Relaxed surfaces of GeP (P42/m)

Miller indices refer to the conventional cell with roughly a = 7.1 Å, c = 3.6 Å. A slab's termination, or an adsorbate's site, needn't be the most stable one. Unless it was free, the lattice is the bulk crystal's, which may come from another functional.

A (110) slab (12 Ge and 12 P atoms), relaxed in r2SCAN:
24
Lattice="3.632 0 0 0 10.0934 0 0 0 29.1517" pbc="T T F"
P 0 0.204 6.878
Ge 0 7.854 7.717
Ge 1.816 0.489 8.29
P 1.816 8.444 9.224
P 1.816 2.347 9.725
Ge 0 1.79 11.088
Ge 1.816 8.682 11.515
P 0 5.459 11.92
P 0 9.885 12.34
Ge 1.816 6.601 12.808
Ge 0 3.375 12.976
P 1.816 2.578 14.187
P 1.816 7.516 14.965
Ge 0 6.718 16.176
Ge 1.816 3.492 16.343
P 0 0.209 16.811
P 0 4.634 17.231
Ge 1.816 1.411 17.637
Ge 0 8.303 18.064
P 1.816 7.746 19.426
P 1.816 1.649 19.928
Ge 1.816 9.605 20.862
Ge 0 2.24 21.435
P 0 9.89 22.273

A (120) slab (16 Ge and 16 P atoms), relaxed in r2SCAN with the first 12 atoms held:
32
Lattice="3.632 0 0 0 15.9591 0 0 0 25.6772" pbc="T T F"
Ge 1.816 8.547 10.55
Ge 0 13.67 10.676
Ge 0 5.481 11.81
Ge 1.816 10.604 11.936
P 1.816 6.879 12.2
P 0 15.321 12.344
P 0 10.214 13.334
P 1.816 2.697 13.477
Ge 1.816 14.93 13.742
Ge 0 4.095 13.868
Ge 0 11.864 15.001
Ge 1.816 1.029 15.127
P 1.816 6.089 6.712
P 0 0.319 6.795
Ge 1.816 1.578 7.584
Ge 1.816 4.025 7.913
Ge 0 6.509 8.148
P 0 8.659 9.076
Ge 0 15.681 9.158
P 0 4.429 9.404
P 1.816 1.042 9.906
P 1.816 12.285 10.261
P 1.816 13.25 15.416
P 1.816 8.533 15.771
P 0 5.146 16.273
Ge 0 9.853 16.519
P 0 0.917 16.601
Ge 0 3.067 17.529
Ge 1.816 5.55 17.765
Ge 1.816 7.998 18.094
P 0 9.257 18.883
P 1.816 3.487 18.965

A (210) slab (16 Ge and 16 P atoms), relaxed in r2SCAN:
32
Lattice="3.632 0 0 0 15.9591 0 0 0 28.1553" pbc="T T F"
Ge 0 11.243 6.816
P 0 13.823 6.852
Ge 1.816 13.624 8.279
P 1.816 11.29 8.429
P 0 7.47 10.103
P 1.816 14.889 10.251
Ge 0 5.147 10.461
Ge 1.816 10.731 10.663
P 1.816 4.018 11.312
Ge 1.816 8.338 11.256
Ge 0 13.911 11.355
P 0 11.597 11.844
P 0 1.159 13.32
P 1.816 8.651 13.585
Ge 1.816 4.363 13.673
Ge 0 14.813 13.657
Ge 1.816 2.021 14.482
Ge 0 7.529 14.499
P 1.816 13.692 14.57
P 0 5.225 14.835
P 0 10.745 16.311
P 1.816 2.366 16.843
Ge 0 8.432 16.8
Ge 1.816 14.004 16.9
Ge 1.816 11.612 17.492
Ge 0 1.236 17.694
P 1.816 7.454 17.905
P 0 14.873 18.053
P 1.816 11.053 19.727
Ge 1.816 8.719 19.877
P 0 8.52 21.304
Ge 0 11.1 21.339
